Relaxed structures: amorphous Co78B13Si9

A learned potential made each cell by melting and quenching, and DFT then relaxed it at 0 K.

A cell of the glass, with its volume free (B13Co77Si9), relaxed in r2SCAN:
99
Lattice="10.0339 0 0 0 10.0339 0 0 0 10.0339" pbc="T T T"
Co 7.379 9.246 0.076
Co 1.244 0.233 0.326
Co 6.045 7.141 0.305
Co 8.879 1.016 0.378
Co 0.499 2.758 0.381
Si 8.558 7.33 0.359
Co 1.017 7.616 0.409
B 4.874 1.097 0.666
B 2.747 8.674 1.013
Co 2.976 1.953 1.116
Co 7.992 3.032 1.092
Co 3.611 6.787 1.218
Co 1.504 5.374 1.342
Co 4.876 9.079 1.27
Co 7.712 5.439 1.367
Co 5.558 2.853 1.565
Co 3.549 4.177 1.704
Co 9.357 9.175 1.705
Si 6.937 0.612 1.775
Co 5.501 5.302 1.774
B 1.236 9.065 1.95
B 1.646 3.242 2.09
Co 9.762 4.046 2.267
B 5.358 7.302 2.324
Co 0.876 1.328 2.356
Co 9.69 6.596 2.372
Co 7.075 8.291 2.413
Co 2.917 9.94 2.541
Co 4.861 1.155 2.82
Co 2.045 7.439 2.804
Co 8.736 1.632 2.912
Co 7.175 3.701 3.128
B 8.384 5.318 3.257
Co 2.826 2.179 3.549
Co 2.122 4.583 3.527
Co 4.04 6.346 3.545
Co 4.792 3.932 3.79
Co 6.527 6.152 3.822
Si 8.919 8.223 3.806
Co 4.88 8.764 3.826
Co 0.787 9.352 3.905
Co 6.777 0.321 4.016
B 6.056 2.347 4.386
Co 9.293 3.743 4.42
Si 0.969 6.343 4.427
B 7.938 2.208 4.649
Co 0.668 1.745 4.689
Si 2.683 0.021 4.828
B 3.012 3.475 5.038
Co 8.831 6.113 4.963
Co 8.881 0.313 5.088
Co 4.701 0.925 5.148
Co 7.153 8.188 5.093
B 5.361 5.301 5.262
Co 2.48 7.829 5.364
Co 7.036 4.049 5.456
Co 3.323 5.336 5.491
Co 1.152 3.878 5.71
Co 4.883 7.257 5.698
Co 4.808 3.187 6.029
Co 6.797 1.469 6.145
Co 2.749 1.897 6.161
Co 9.537 8.192 6.208
B 7.748 9.566 6.447
Co 0.947 0.05 6.506
Co 8.967 2.515 6.538
Co 7.004 6.303 6.457
Co 5.731 9.356 6.539
Co 0.99 5.99 6.657
B 0.905 2.18 6.81
Si 8.812 4.775 6.928
Co 3.388 9.491 7.162
Co 5.226 5.059 7.345
Si 3.254 6.608 7.342
Co 2.984 4.065 7.496
Co 4.796 1.402 7.631
Co 6.567 3.156 7.734
Co 1.449 8.04 7.807
Co 7.58 8.185 7.911
Co 5.391 7.315 8.04
Co 7.918 0.662 8.086
Co 0.613 3.866 8.106
Co 9.504 6.72 8.236
B 1.675 9.903 8.428
Co 0.049 1.37 8.455
Co 2.302 1.871 8.474
Co 7.393 5.75 8.748
Co 8.519 3.163 8.922
Co 5.509 9.451 8.882
Co 1.813 5.928 9.002
Co 9.644 9.1 8.971
Co 3.434 7.946 9.247
Co 4.447 2.866 9.396
Co 4.258 5.441 9.467
Co 3.482 0.212 9.587
Co 6.521 1.611 9.652
Si 2.391 3.863 9.73
Si 6.297 4.164 9.848
Co 9.622 5.113 10.012

A cell of the glass, with its volume free (B13Co79Si9), relaxed in r2SCAN:
101
Lattice="10.1011 0 0 0 10.1011 0 0 0 10.1011" pbc="T T T"
Co 8.858 0.309 0.079
Co 5.232 2.136 0.081
Co 0.314 2.064 0.307
Co 2.92 1.96 0.351
B 8.821 3.492 0.472
Co 8.887 6.942 0.545
Co 5.023 8.236 0.894
Co 6.887 3.692 1.095
Co 4.423 4.083 1.056
Co 2.503 5.551 1.111
Co 1.06 7.235 1.115
Co 10.038 4.819 1.181
Co 6.482 6.063 1.164
Co 7.548 8.724 1.203
Co 6.924 1.029 1.267
Co 4.377 0.414 1.643
Co 2.761 8.661 1.648
Co 10.09 9.133 1.688
Co 1.784 0.612 2.018
Co 8.727 2.4 2.125
B 8.55 0.247 2.196
Si 4.322 6.43 2.23
Co 1.195 2.908 2.294
B 7.966 7.052 2.343
Co 3.503 2.25 2.747
Co 5.829 2.362 2.675
Co 8.07 4.97 2.701
Si 6.08 9.438 2.693
Co 9.899 6.773 2.904
Co 5.643 4.633 3.058
Co 3.103 4.429 3.227
Si 0.849 4.868 3.359
Co 2.293 6.766 3.379
Co 10.014 0.741 3.534
Co 6.281 7.066 3.485
Co 8.5 8.704 3.637
Co 4.094 8.447 3.662
Co 7.474 0.88 3.827
Co 1.239 8.844 3.83
B 8.234 6.575 4.035
Co 4.902 0.778 4.14
Si 2.737 0.426 4.205
Si 9.694 2.877 4.185
Co 7.406 3.198 4.326
Co 2.036 2.708 4.641
Co 4.843 3.133 4.763
Co 4.18 5.742 4.752
Co 9.177 5.011 4.898
Co 6.28 8.999 4.852
Co 6.679 5.294 5.148
B 9.756 9.534 5.102
Co 0 7.28 5.248
Co 1.646 5.446 5.456
Co 2.757 7.693 5.617
B 7.966 9.625 5.621
Co 1.146 0.777 5.845
Co 8.852 1.339 5.82
Co 7.808 7.343 5.794
Si 5.256 7.285 5.924
Co 6.272 1.017 5.995
B 6.46 3.026 6.045
B 1.078 8.809 6.016
Co 4.305 9.448 6.107
Si 3.178 3.914 6.182
Co 0.296 3.134 6.4
Co 3.655 1.55 6.456
Co 5.303 4.42 6.83
Co 7.869 4.083 7.034
Si 9.785 5.443 7.015
Co 9.401 9.096 7.046
Co 6.636 8.833 7.241
Co 3.607 6.1 7.339
Co 1.254 7.2 7.383
B 8.741 2.378 7.533
Co 6.463 6.227 7.597
Co 2.162 9.522 7.628
Co 1.7 4.607 7.724
B 5.087 0.317 7.776
Co 7.753 0.596 7.866
Co 5.815 2.303 7.883
Co 1.956 2.176 8.079
Co 8.686 7.12 8.083
Co 10.08 1.006 8.186
Co 4.588 8.167 8.201
B 3.969 1.581 8.519
Co 3.802 3.694 8.615
Co 9.814 3.616 8.749
B 8.17 8.913 8.99
Co 6.009 4.39 9.139
B 2.666 5.601 9.135
Co 0.571 6.002 9.294
Co 0.158 8.487 9.268
Co 7.725 2.375 9.364
Co 8.156 5.146 9.407
Co 6.685 7.473 9.437
Co 2.613 7.689 9.434
Co 3.8 9.928 9.536
Co 6.237 9.896 9.52
Co 4.548 6.145 9.662
Si 1.51 0.063 9.901
Co 1.794 3.855 9.978

A cell of the glass, with its volume free (B13Co77Si9), relaxed in r2SCAN:
99
Lattice="10.0469 0 0 0 10.0469 0 0 0 10.0469" pbc="T T T"
Co 8.236 5.476 0.323
Co 2.603 6.847 0.326
Co 0.277 2.131 0.38
Co 5.693 8.88 0.517
Co 2.5 1.327 0.627
B 2.34 4.894 0.638
Co 0.644 8.102 0.833
Co 8.335 9.036 1.037
Co 8.155 3.073 1.152
Co 6.038 4.568 1.25
Co 6.747 0.924 1.363
B 8.782 1.077 1.44
Co 6.844 7.039 1.547
Co 0.037 4.379 1.597
Co 0.508 0.104 1.696
Co 3.906 5.057 1.81
Co 4.385 7.436 1.757
Co 4.475 2.356 1.943
Co 4.286 0.026 2.041
Co 2.147 3.343 2.01
Co 9.266 6.734 1.957
B 6.456 2.735 2.108
Co 2.387 8.645 2.336
Co 1.626 6.061 2.409
Si 7.589 5.169 2.73
Si 6.446 9.063 2.684
Co 9.935 2.209 2.794
Co 2.331 1.194 3.02
Co 8.392 0.237 3.33
Co 5.645 3.862 3.544
Co 5.408 6.178 3.462
Co 5.928 1.247 3.734
Co 7.884 2.871 3.798
Co 9.521 4.874 3.839
Co 0.403 7.822 3.761
Si 3.285 4.926 3.943
Co 7.881 7.473 3.891
Co 4.575 8.551 3.943
Si 0.586 0.105 4.044
B 3.895 0.529 4.016
B 2.448 7.345 3.968
Co 1.317 3.385 4.249
Co 3.822 2.64 4.322
Co 2.48 9.221 4.724
Co 1.411 5.801 4.835
Co 6.76 9.416 4.987
Co 7.198 5.298 5.081
Co 9.6 1.737 5.206
Si 5.906 7.342 5.39
Co 9.121 9.048 5.496
Co 2.101 1.542 5.614
Co 4.891 4.714 5.576
Co 9.228 6.496 5.578
Co 3.598 6.866 5.576
Co 6.242 2.716 5.727
Co 4.565 0.306 5.876
Co 8.691 3.722 6.053
Co 2.594 4.036 6.249
B 0.77 3.043 6.263
Co 1.199 7.622 6.265
Co 7.804 0.93 6.536
Si 4.029 2.338 6.614
B 6.629 4.504 6.839
B 2.161 5.953 6.827
Co 0.93 10.039 6.761
Si 2.998 9.003 6.873
B 6.186 9.679 6.891
Co 7.458 8.039 7.021
Co 0.413 4.975 7.054
B 3.801 5.448 7.257
Co 5.619 6.258 7.322
B 9.463 7.651 7.252
Co 9.708 1.913 7.661
Co 8.188 5.708 7.656
Co 5.702 1.359 7.861
Co 7.465 3.014 7.94
Co 4.942 3.866 7.867
Co 3.138 0.851 8.143
Co 3.246 7.175 8.082
Co 9.134 9.559 8.054
Co 1.736 2.657 8.155
Co 4.846 9.046 8.199
Co 2.341 4.931 8.641
Co 1.097 8.054 8.585
Co 7.027 9.61 8.875
Co 9.434 3.883 9.021
Si 6.587 4.804 9.082
Co 0.991 0.246 9.207
Co 6.576 7.167 9.23
Co 8.883 7.528 9.281
Co 8.251 1.394 9.453
Co 4.508 5.593 9.598
B 4.52 7.579 9.586
Co 0.476 5.891 9.823
Si 4.727 0.833 9.891
Co 6.056 2.674 9.901
Co 3.658 3.224 9.916
B 1.435 3.634 9.957
Co 3.063 9.104 9.98

A cell of the glass, with its volume free (B13Co79Si9), relaxed in r2SCAN:
101
Lattice="10.0915 0 0 0 10.0915 0 0 0 10.0915" pbc="T T T"
Co 0.646 3.063 0.166
B 2.379 1.885 0.402
Co 7.88 0.073 0.482
Si 0.009 5.174 0.472
Co 3.366 8.287 0.81
Co 3.668 5.771 0.915
Si 7.381 7.986 1.073
Co 8.745 2.201 1.17
Co 1.006 7.077 1.193
Si 6.212 1.32 1.338
Si 7.706 4.335 1.261
Co 1.459 9.489 1.529
Co 3.607 0.587 1.598
Co 6.06 6.163 1.588
Co 5.593 3.573 1.736
B 9.652 0.48 1.87
Co 8.721 6.207 1.943
Co 3.338 3.034 1.983
Co 1.21 1.786 2.06
B 4.435 7.23 2.204
Co 9.321 8.589 2.208
Co 5.568 8.927 2.177
Co 1.766 4.735 2.356
Co 9.758 3.867 2.658
Co 2.593 6.997 2.93
Co 7.907 0.373 3.051
B 9.442 1.838 3.113
Co 4.172 5.215 3.142
B 1.014 8.318 3.104
Co 7.445 2.846 3.199
Co 5.295 0.987 3.306
Co 7.31 7.407 3.445
Co 3.304 9.153 3.381
Co 6.401 5.111 3.623
Co 0.338 6.437 3.603
Co 2.992 1.407 3.75
Co 0.504 0.12 3.788
Co 5.071 3.109 4.101
Co 8.638 5.076 4.227
Co 5.015 7.204 4.167
Co 1.06 2.447 4.361
Co 2.922 3.777 4.368
Co 9.066 8.362 4.565
Co 6.458 9.23 4.607
Si 6.836 1.46 4.958
Co 2.728 6.042 5.026
B 2.275 0.035 5.113
Co 9.046 2.634 5.096
Co 1.282 8.224 5.092
Co 0.736 4.652 5.171
Co 4.4 0.296 5.436
Co 6.993 3.805 5.471
Co 8.654 0.248 5.628
Co 7.139 6.2 5.625
Co 3.472 8.217 5.644
Co 4.869 4.962 5.885
Co 9.641 6.583 6.022
Co 2.826 1.993 6.079
Co 0.633 0.971 6.259
Co 5.272 2.43 6.321
B 0.792 3 6.518
Co 7.728 8.295 6.532
Si 5.437 8.54 6.593
Co 2.599 4.287 6.664
B 4.082 6.684 6.683
Co 8.985 4.392 6.776
Co 6.537 0.344 6.982
Co 1.907 6.845 7.129
Co 2.33 9.612 7.097
Co 0.043 8.572 7.155
Co 7.71 2.321 7.301
B 7.987 5.962 7.618
Co 5.977 6.678 7.689
Co 4.28 0.69 7.838
Co 6.478 4.381 7.775
Co 4.158 3.276 8.028
Co 8.731 0.027 8.171
B 0.767 0.216 8.163
B 5.831 1.966 8.219
Co 9.794 2.211 8.156
Co 0.972 4.361 8.192
B 8.411 7.635 8.225
Co 2.046 1.994 8.349
Co 3.933 5.559 8.335
Co 3.853 8.158 8.298
Co 9.905 6.374 8.538
Co 6.787 8.702 8.811
B 6.908 0.75 8.938
Co 8.688 4.132 9.07
Co 1.389 8.463 9.139
Si 2.098 6.294 9.401
Co 2.775 0.1 9.502
Co 7.537 6.25 9.609
Co 6.896 2.704 9.725
Si 5.444 4.64 9.846
Co 2.744 3.938 9.868
Si 5.237 7.223 9.862
Co 9.294 8.342 9.862
Co 0.286 0.671 10.017
Co 4.445 2.103 9.979
Co 5.119 9.773 9.998
